Relaxed surfaces of BaNbCN (Cmce)

Miller indices refer to the conventional cell with roughly a = 6.1 Å, b = 12.3 Å, c = 8.0 Å. A slab's termination, or an adsorbate's site, needn't be the most stable one. Unless it was free, the lattice is the bulk crystal's, which may come from another functional.

A (010) slab with Ba4 beyond the crystal's formula (Ba12C8N8Nb8, net moment 1.5 μB), relaxed in r2SCAN:
36
Lattice="6.1769 0 0 0 8.0651 0 0 0 30.639" pbc="T T F"
Ba 0 0.535 8.113
Ba 3.088 3.498 8.113
Ba 0 4.535 10.118
Ba 3.088 7.562 10.118
N 1.544 2.016 10.306
N 4.633 2.016 10.306
C 3.088 4.73 10.842
C 0 7.367 10.842
Nb 0 1.238 11.311
Nb 3.088 2.795 11.311
Nb 3.088 5.218 12.902
Nb 0 6.879 12.902
C 0 0.761 13.318
C 3.088 3.271 13.318
N 1.544 6.049 13.8
N 4.633 6.049 13.8
Ba 3.088 0.518 14.342
Ba 0 3.514 14.342
Ba 3.088 4.551 16.297
Ba 0 7.547 16.297
N 1.544 2.016 16.839
N 4.633 2.016 16.839
C 0 4.794 17.321
C 3.088 7.304 17.321
Nb 3.088 1.186 17.737
Nb 0 2.847 17.737
Nb 0 5.27 19.328
Nb 3.088 6.827 19.328
C 3.088 0.698 19.797
C 0 3.335 19.797
N 1.544 6.049 20.333
N 4.633 6.049 20.333
Ba 0 0.503 20.521
Ba 3.088 3.53 20.521
Ba 0 4.567 22.526
Ba 3.088 7.53 22.526
